Relaxed structures from a DFT study of the reaction C5H5* → C5H4* + H* (ligand's decomposition on a metal; following CpH → C5H5* + H) on bare Rh(111)

They can include metastable forms and reference structures, such as a clean host or a free molecule. Learned potentials proposed many of the starting structures, and made any amorphous part.

A slab (Rh64), relaxed in r2SCAN+rVV10 with the first 32 atoms held:
64
Lattice="10.7142 0 0 -5.3571 9.2788 0 0 0 22.5" pbc="T T F"
Rh 0 1.546 6
Rh 2.679 1.546 6
Rh 5.357 1.546 6
Rh 8.036 1.546 6
Rh -1.339 3.866 6
Rh 1.339 3.866 6
Rh 4.018 3.866 6
Rh 6.696 3.866 6
Rh -2.679 6.186 6
Rh 0 6.186 6
Rh 2.679 6.186 6
Rh 5.357 6.186 6
Rh -4.018 8.506 6
Rh -1.339 8.506 6
Rh 1.339 8.506 6
Rh 4.018 8.506 6
Rh 1.339 0.773 8.187
Rh 4.018 0.773 8.187
Rh 6.696 0.773 8.187
Rh 9.375 0.773 8.187
Rh 0 3.093 8.187
Rh 2.679 3.093 8.187
Rh 5.357 3.093 8.187
Rh 8.036 3.093 8.187
Rh -1.339 5.413 8.187
Rh 1.339 5.413 8.187
Rh 4.018 5.413 8.187
Rh 6.696 5.413 8.187
Rh -2.679 7.732 8.187
Rh 0 7.732 8.187
Rh 2.679 7.732 8.187
Rh 5.357 7.732 8.187
Rh 0 0 10.333
Rh 2.678 0 10.333
Rh 5.357 0 10.333
Rh 8.035 0 10.333
Rh -1.34 2.32 10.333
Rh 1.339 2.32 10.333
Rh 4.017 2.32 10.333
Rh 6.696 2.32 10.333
Rh -2.679 4.64 10.333
Rh 0 4.639 10.333
Rh 2.678 4.639 10.333
Rh 5.357 4.639 10.333
Rh -4.018 6.959 10.333
Rh -1.34 6.959 10.333
Rh 1.339 6.959 10.333
Rh 4.018 6.959 10.333
Rh 0 1.547 12.491
Rh 2.678 1.547 12.491
Rh 5.357 1.546 12.491
Rh 8.036 1.547 12.49
Rh -1.34 3.866 12.491
Rh 1.339 3.866 12.49
Rh 4.017 3.866 12.491
Rh 6.696 3.866 12.491
Rh -2.679 6.186 12.491
Rh 0 6.186 12.49
Rh 2.678 6.186 12.49
Rh 5.357 6.186 12.491
Rh -4.018 8.505 12.491
Rh -1.339 8.506 12.491
Rh 1.339 8.506 12.491
Rh 4.018 8.505 12.491

A slab (Rh64, net moment 0.5 μB), relaxed in r2SCAN+rVV10 with the first 32 atoms held:
64
Lattice="10.7142 0 0 -5.3571 9.2788 0 0 0 22.5" pbc="T T F"
Rh 0 1.546 6
Rh 2.679 1.546 6
Rh 5.357 1.546 6
Rh 8.036 1.546 6
Rh -1.339 3.866 6
Rh 1.339 3.866 6
Rh 4.018 3.866 6
Rh 6.696 3.866 6
Rh -2.679 6.186 6
Rh 0 6.186 6
Rh 2.679 6.186 6
Rh 5.357 6.186 6
Rh -4.018 8.506 6
Rh -1.339 8.506 6
Rh 1.339 8.506 6
Rh 4.018 8.506 6
Rh 1.339 0.773 8.187
Rh 4.018 0.773 8.187
Rh 6.696 0.773 8.187
Rh 9.375 0.773 8.187
Rh 0 3.093 8.187
Rh 2.679 3.093 8.187
Rh 5.357 3.093 8.187
Rh 8.036 3.093 8.187
Rh -1.339 5.413 8.187
Rh 1.339 5.413 8.187
Rh 4.018 5.413 8.187
Rh 6.696 5.413 8.187
Rh -2.679 7.732 8.187
Rh 0 7.732 8.187
Rh 2.679 7.732 8.187
Rh 5.357 7.732 8.187
Rh 0 0 10.341
Rh 2.678 0 10.341
Rh 5.357 0 10.341
Rh 8.035 0 10.341
Rh -1.339 2.32 10.341
Rh 1.339 2.32 10.341
Rh 4.018 2.32 10.341
Rh 6.696 2.32 10.341
Rh -2.679 4.639 10.341
Rh 0 4.639 10.341
Rh 2.679 4.639 10.341
Rh 5.357 4.639 10.341
Rh -4.018 6.959 10.341
Rh -1.339 6.959 10.341
Rh 1.339 6.959 10.341
Rh 4.018 6.959 10.341
Rh 0 1.547 12.5
Rh 2.678 1.546 12.5
Rh 5.357 1.546 12.501
Rh 8.036 1.547 12.5
Rh -1.34 3.866 12.5
Rh 1.339 3.866 12.5
Rh 4.018 3.866 12.5
Rh 6.696 3.866 12.5
Rh -2.679 6.186 12.5
Rh 0 6.186 12.5
Rh 2.678 6.186 12.5
Rh 5.357 6.186 12.5
Rh -4.018 8.505 12.5
Rh -1.339 8.506 12.5
Rh 1.339 8.506 12.5
Rh 4.018 8.506 12.5

A slab (C5H5Rh64, net moment 1.3 μB), relaxed in r2SCAN+rVV10 with the first 32 atoms held:
74
Lattice="10.7142 0 0 -5.3571 9.2788 0 0 0 22.5" pbc="T T F"
Rh 0 1.546 6
Rh 2.679 1.546 6
Rh 5.357 1.546 6
Rh 8.036 1.546 6
Rh -1.339 3.866 6
Rh 1.339 3.866 6
Rh 4.018 3.866 6
Rh 6.696 3.866 6
Rh -2.679 6.186 6
Rh 0 6.186 6
Rh 2.679 6.186 6
Rh 5.357 6.186 6
Rh -4.018 8.506 6
Rh -1.339 8.506 6
Rh 1.339 8.506 6
Rh 4.018 8.506 6
Rh 1.339 0.773 8.187
Rh 4.018 0.773 8.187
Rh 6.696 0.773 8.187
Rh 9.375 0.773 8.187
Rh 0 3.093 8.187
Rh 2.679 3.093 8.187
Rh 5.357 3.093 8.187
Rh 8.036 3.093 8.187
Rh -1.339 5.413 8.187
Rh 1.339 5.413 8.187
Rh 4.018 5.413 8.187
Rh 6.696 5.413 8.187
Rh -2.679 7.732 8.187
Rh 0 7.732 8.187
Rh 2.679 7.732 8.187
Rh 5.357 7.732 8.187
Rh 2.682 0.007 10.336
Rh 8.029 0.004 10.335
Rh 1.347 2.319 10.336
Rh 9.365 2.318 10.339
Rh 0 4.638 10.337
Rh 8.024 4.633 10.344
Rh -1.341 6.96 10.337
Rh 1.337 6.958 10.337
Rh 4.018 6.952 10.335
Rh 6.689 6.951 10.339
Rh 5.355 9.278 10.337
Rh 5.357 0.02 10.361
Rh 4.028 2.325 10.357
Rh 6.684 2.325 10.354
Rh 2.695 4.629 10.361
Rh 5.355 4.626 10.355
Rh -0.006 1.544 12.494
Rh 2.645 1.527 12.485
Rh 8.061 1.53 12.488
Rh -1.337 3.865 12.49
Rh 1.315 3.872 12.487
Rh -2.677 6.189 12.49
Rh -0.006 6.182 12.497
Rh 2.663 6.197 12.492
Rh 5.356 6.216 12.488
Rh -4.023 8.502 12.494
Rh -1.346 8.482 12.487
Rh 1.341 8.486 12.492
Rh 4.014 8.503 12.495
Rh 6.708 3.873 12.562
Rh 5.355 1.516 12.664
Rh 3.991 3.88 12.663
C 6.213 3.585 14.596
C 4.636 1.825 14.688
C 6.034 2.125 14.659
C 3.899 3.102 14.688
C 4.86 4.162 14.659
H 6.809 1.458 15.018
H 4.67 5.166 15.019
H 4.213 0.911 15.087
H 2.897 3.193 15.088
H 7.035 4.059 15.127

A slab (C5H5Rh64, net moment 1.3 μB), relaxed in r2SCAN+rVV10 with the first 32 atoms held:
74
Lattice="10.7142 0 0 -5.3571 9.2788 0 0 0 22.5" pbc="T T F"
Rh 0 1.546 6
Rh 2.679 1.546 6
Rh 5.357 1.546 6
Rh 8.036 1.546 6
Rh -1.339 3.866 6
Rh 1.339 3.866 6
Rh 4.018 3.866 6
Rh 6.696 3.866 6
Rh -2.679 6.186 6
Rh 0 6.186 6
Rh 2.679 6.186 6
Rh 5.357 6.186 6
Rh -4.018 8.506 6
Rh -1.339 8.506 6
Rh 1.339 8.506 6
Rh 4.018 8.506 6
Rh 1.339 0.773 8.187
Rh 4.018 0.773 8.187
Rh 6.696 0.773 8.187
Rh 9.375 0.773 8.187
Rh 0 3.093 8.187
Rh 2.679 3.093 8.187
Rh 5.357 3.093 8.187
Rh 8.036 3.093 8.187
Rh -1.339 5.413 8.187
Rh 1.339 5.413 8.187
Rh 4.018 5.413 8.187
Rh 6.696 5.413 8.187
Rh -2.679 7.732 8.187
Rh 0 7.732 8.187
Rh 2.679 7.732 8.187
Rh 5.357 7.732 8.187
Rh 2.683 0.002 10.334
Rh 10.71 0.002 10.334
Rh 1.339 2.317 10.339
Rh -0.011 4.632 10.34
Rh 2.689 4.633 10.34
Rh 5.367 4.628 10.346
Rh 8.026 4.628 10.346
Rh -1.341 6.961 10.34
Rh 1.339 6.973 10.343
Rh 4.019 6.961 10.34
Rh 6.696 6.954 10.335
Rh 5.362 0.018 10.355
Rh 8.031 0.018 10.355
Rh 4.034 2.312 10.356
Rh 6.696 2.32 10.352
Rh 9.359 2.312 10.356
Rh 0.016 1.536 12.492
Rh 2.662 1.536 12.493
Rh -1.309 3.879 12.484
Rh 1.339 3.867 12.495
Rh 3.987 3.879 12.483
Rh -2.677 6.196 12.493
Rh 0 6.182 12.495
Rh 2.678 6.183 12.495
Rh 5.356 6.196 12.493
Rh -4.018 8.502 12.494
Rh -1.355 8.494 12.491
Rh 1.339 8.471 12.48
Rh 4.033 8.494 12.491
Rh 6.696 3.887 12.568
Rh 5.338 1.54 12.663
Rh 8.055 1.541 12.662
C 6.694 3.336 14.6
C 5.961 1.089 14.692
C 7.435 1.091 14.692
C 5.52 2.45 14.658
C 7.871 2.454 14.659
H 4.554 2.786 15.017
H 8.836 2.793 15.017
H 5.382 0.263 15.088
H 8.016 0.268 15.088
H 6.693 4.284 15.133

A slab (C5H5Rh64, net moment 1.3 μB), relaxed in r2SCAN+rVV10 with the first 32 atoms held:
74
Lattice="10.7142 0 0 -5.3571 9.2788 0 0 0 22.5" pbc="T T F"
Rh 0 1.546 6
Rh 2.679 1.546 6
Rh 5.357 1.546 6
Rh 8.036 1.546 6
Rh -1.339 3.866 6
Rh 1.339 3.866 6
Rh 4.018 3.866 6
Rh 6.696 3.866 6
Rh -2.679 6.186 6
Rh 0 6.186 6
Rh 2.679 6.186 6
Rh 5.357 6.186 6
Rh -4.018 8.506 6
Rh -1.339 8.506 6
Rh 1.339 8.506 6
Rh 4.018 8.506 6
Rh 1.339 0.773 8.187
Rh 4.018 0.773 8.187
Rh 6.696 0.773 8.187
Rh 9.375 0.773 8.187
Rh 0 3.093 8.187
Rh 2.679 3.093 8.187
Rh 5.357 3.093 8.187
Rh 8.036 3.093 8.187
Rh -1.339 5.413 8.187
Rh 1.339 5.413 8.187
Rh 4.018 5.413 8.187
Rh 6.696 5.413 8.187
Rh -2.679 7.732 8.187
Rh 0 7.732 8.187
Rh 2.679 7.732 8.187
Rh 5.357 7.732 8.187
Rh 0.004 0.003 10.335
Rh 2.684 0.014 10.346
Rh 8.032 0.003 10.334
Rh 1.354 2.317 10.346
Rh 9.373 2.318 10.34
Rh 0.011 4.633 10.34
Rh 8.024 4.633 10.342
Rh -1.339 6.972 10.34
Rh 1.341 6.96 10.339
Rh 4.019 6.955 10.334
Rh 6.694 6.959 10.34
Rh 5.355 0.018 10.356
Rh 4.018 2.319 10.352
Rh 6.678 2.314 10.354
Rh 2.693 4.629 10.356
Rh 5.343 4.626 10.355
Rh -0.009 1.543 12.493
Rh 8.053 1.539 12.49
Rh -1.337 3.868 12.496
Rh 1.313 3.886 12.483
Rh 6.726 3.884 12.48
Rh -2.675 6.187 12.495
Rh -0.001 6.185 12.495
Rh 2.679 6.205 12.492
Rh 5.359 6.205 12.491
Rh -4.026 8.499 12.494
Rh -1.335 8.473 12.484
Rh 1.356 8.496 12.493
Rh 4.021 8.507 12.494
Rh 2.66 1.536 12.568
Rh 5.372 1.533 12.662
Rh 4.014 3.886 12.663
C 3.137 1.812 14.6
C 4.49 1.235 14.658
C 5.451 2.295 14.692
C 3.317 3.273 14.658
C 4.716 3.572 14.692
H 4.679 0.229 15.016
H 2.542 3.941 15.017
H 2.317 1.339 15.134
H 6.455 2.204 15.088
H 5.141 4.486 15.088

A slab (C5H5Rh64, net moment 1.6 μB), relaxed in r2SCAN+rVV10 with the first 32 atoms held:
74
Lattice="10.7142 0 0 -5.3571 9.2788 0 0 0 22.5" pbc="T T F"
Rh 0 1.546 6
Rh 2.679 1.546 6
Rh 5.357 1.546 6
Rh 8.036 1.546 6
Rh -1.339 3.866 6
Rh 1.339 3.866 6
Rh 4.018 3.866 6
Rh 6.696 3.866 6
Rh -2.679 6.186 6
Rh 0 6.186 6
Rh 2.679 6.186 6
Rh 5.357 6.186 6
Rh -4.018 8.506 6
Rh -1.339 8.506 6
Rh 1.339 8.506 6
Rh 4.018 8.506 6
Rh 1.339 0.773 8.187
Rh 4.018 0.773 8.187
Rh 6.696 0.773 8.187
Rh 9.375 0.773 8.187
Rh 0 3.093 8.187
Rh 2.679 3.093 8.187
Rh 5.357 3.093 8.187
Rh 8.036 3.093 8.187
Rh -1.339 5.413 8.187
Rh 1.339 5.413 8.187
Rh 4.018 5.413 8.187
Rh 6.696 5.413 8.187
Rh -2.679 7.732 8.187
Rh 0 7.732 8.187
Rh 2.679 7.732 8.187
Rh 5.357 7.732 8.187
Rh -1.34 2.325 10.331
Rh 1.343 2.319 10.332
Rh 4.022 2.319 10.334
Rh 6.692 2.32 10.329
Rh 0.004 4.65 10.342
Rh -2.684 4.65 10.34
Rh 4.016 6.947 10.342
Rh 1.341 6.953 10.344
Rh 6.692 6.952 10.344
Rh -5.353 9.274 10.336
Rh -2.674 9.27 10.344
Rh -0.009 9.268 10.342
Rh 2.671 9.274 10.337
Rh 2.696 4.624 10.367
Rh 5.344 4.627 10.367
Rh -1.342 6.989 10.382
Rh 2.638 1.532 12.465
Rh 5.405 1.527 12.453
Rh -0.027 1.55 12.479
Rh 8.056 1.551 12.481
Rh -1.342 3.872 12.498
Rh 1.308 3.88 12.488
Rh 6.742 3.87 12.515
Rh -2.67 6.198 12.503
Rh -0.001 6.195 12.506
Rh 2.675 6.17 12.511
Rh 5.342 6.186 12.543
Rh -4.052 8.475 12.487
Rh 1.363 8.478 12.488
Rh 4.015 8.502 12.495
Rh 3.978 3.806 12.821
Rh -1.352 8.539 12.799
H 5.382 4.654 13.562
C 3.904 2.314 14.216
C 2.754 1.463 14.54
C 5.105 1.507 14.5
C 3.252 0.102 14.793
C 4.672 0.128 14.776
H 1.814 1.824 14.94
H 5.999 1.93 14.947
H -2.699 8.61 15.269
H -0.053 8.672 15.258

A slab (C5H5Rh64, net moment 1.7 μB), relaxed in r2SCAN+rVV10 with the first 32 atoms held:
74
Lattice="10.7142 0 0 -5.3571 9.2788 0 0 0 22.5" pbc="T T F"
Rh 0 1.546 6
Rh 2.679 1.546 6
Rh 5.357 1.546 6
Rh 8.036 1.546 6
Rh -1.339 3.866 6
Rh 1.339 3.866 6
Rh 4.018 3.866 6
Rh 6.696 3.866 6
Rh -2.679 6.186 6
Rh 0 6.186 6
Rh 2.679 6.186 6
Rh 5.357 6.186 6
Rh -4.018 8.506 6
Rh -1.339 8.506 6
Rh 1.339 8.506 6
Rh 4.018 8.506 6
Rh 1.339 0.773 8.187
Rh 4.018 0.773 8.187
Rh 6.696 0.773 8.187
Rh 9.375 0.773 8.187
Rh 0 3.093 8.187
Rh 2.679 3.093 8.187
Rh 5.357 3.093 8.187
Rh 8.036 3.093 8.187
Rh -1.339 5.413 8.187
Rh 1.339 5.413 8.187
Rh 4.018 5.413 8.187
Rh 6.696 5.413 8.187
Rh -2.679 7.732 8.187
Rh 0 7.732 8.187
Rh 2.679 7.732 8.187
Rh 5.357 7.732 8.187
Rh -1.339 2.325 10.33
Rh 1.344 2.32 10.329
Rh 4.018 2.32 10.335
Rh 6.692 2.32 10.33
Rh -2.684 4.649 10.342
Rh 0.006 4.649 10.342
Rh 4.018 6.944 10.348
Rh 1.344 6.953 10.345
Rh 6.692 6.953 10.345
Rh -5.353 9.273 10.337
Rh -2.672 9.269 10.344
Rh -0.006 9.269 10.344
Rh 2.674 9.273 10.337
Rh 2.695 4.626 10.367
Rh 5.341 4.626 10.367
Rh -1.339 6.991 10.382
Rh 2.634 1.535 12.46
Rh 5.401 1.535 12.461
Rh -0.024 1.55 12.479
Rh 8.059 1.55 12.479
Rh -1.339 3.871 12.499
Rh 1.301 3.872 12.489
Rh 6.735 3.872 12.489
Rh -2.676 6.191 12.506
Rh -0.002 6.191 12.506
Rh 2.665 6.177 12.535
Rh 5.371 6.178 12.535
Rh -4.046 8.479 12.487
Rh 1.368 8.479 12.487
Rh 4.018 8.514 12.497
Rh 4.019 3.794 12.813
Rh -1.339 8.537 12.795
H 4.018 5.414 13.583
C 4.023 2.314 14.217
C 2.847 1.485 14.521
C 5.197 1.483 14.523
C 3.31 0.114 14.786
C 4.73 0.113 14.787
H 1.931 1.879 14.948
H 6.115 1.874 14.947
H -2.661 8.637 15.26
H -0.015 8.634 15.261

A slab (C5H5Rh64, net moment 1.6 μB), relaxed in r2SCAN+rVV10 with the first 32 atoms held:
74
Lattice="10.7142 0 0 -5.3571 9.2788 0 0 0 22.5" pbc="T T F"
Rh 0 1.546 6
Rh 2.679 1.546 6
Rh 5.357 1.546 6
Rh 8.036 1.546 6
Rh -1.339 3.866 6
Rh 1.339 3.866 6
Rh 4.018 3.866 6
Rh 6.696 3.866 6
Rh -2.679 6.186 6
Rh 0 6.186 6
Rh 2.679 6.186 6
Rh 5.357 6.186 6
Rh -4.018 8.506 6
Rh -1.339 8.506 6
Rh 1.339 8.506 6
Rh 4.018 8.506 6
Rh 1.339 0.773 8.187
Rh 4.018 0.773 8.187
Rh 6.696 0.773 8.187
Rh 9.375 0.773 8.187
Rh 0 3.093 8.187
Rh 2.679 3.093 8.187
Rh 5.357 3.093 8.187
Rh 8.036 3.093 8.187
Rh -1.339 5.413 8.187
Rh 1.339 5.413 8.187
Rh 4.018 5.413 8.187
Rh 6.696 5.413 8.187
Rh -2.679 7.732 8.187
Rh 0 7.732 8.187
Rh 2.679 7.732 8.187
Rh 5.357 7.732 8.187
Rh 0.004 0 10.336
Rh -1.339 2.327 10.329
Rh 1.347 2.323 10.333
Rh 4.02 2.315 10.322
Rh 6.692 2.324 10.33
Rh -2.686 4.654 10.347
Rh 0.008 4.654 10.346
Rh 4.015 6.949 10.34
Rh 1.339 6.958 10.35
Rh 6.693 6.956 10.345
Rh 2.672 9.277 10.334
Rh 2.699 4.624 10.37
Rh 5.334 4.623 10.371
Rh -1.339 6.985 10.377
Rh -2.668 9.273 10.352
Rh -0.007 9.277 10.35
Rh -0.028 1.552 12.481
Rh 2.626 1.558 12.46
Rh 5.407 1.568 12.455
Rh 8.056 1.552 12.48
Rh -1.345 3.874 12.495
Rh 1.306 3.89 12.485
Rh 6.725 3.89 12.487
Rh -2.69 6.205 12.513
Rh -0.008 6.181 12.533
Rh 2.699 6.173 12.509
Rh 5.343 6.177 12.506
Rh -4.058 8.48 12.495
Rh 1.394 8.494 12.513
Rh 4.016 8.505 12.495
Rh 4.011 3.824 12.791
Rh -1.381 8.558 12.799
H 0.016 7.715 13.553
C 3.936 0.756 14.201
C 2.78 1.601 14.526
C 5.132 1.565 14.502
C 4.691 2.941 14.779
C 3.27 2.963 14.789
H 6.029 1.146 14.946
H 1.85 1.227 14.94
H 2.672 3.728 15.268
H 5.317 3.679 15.262
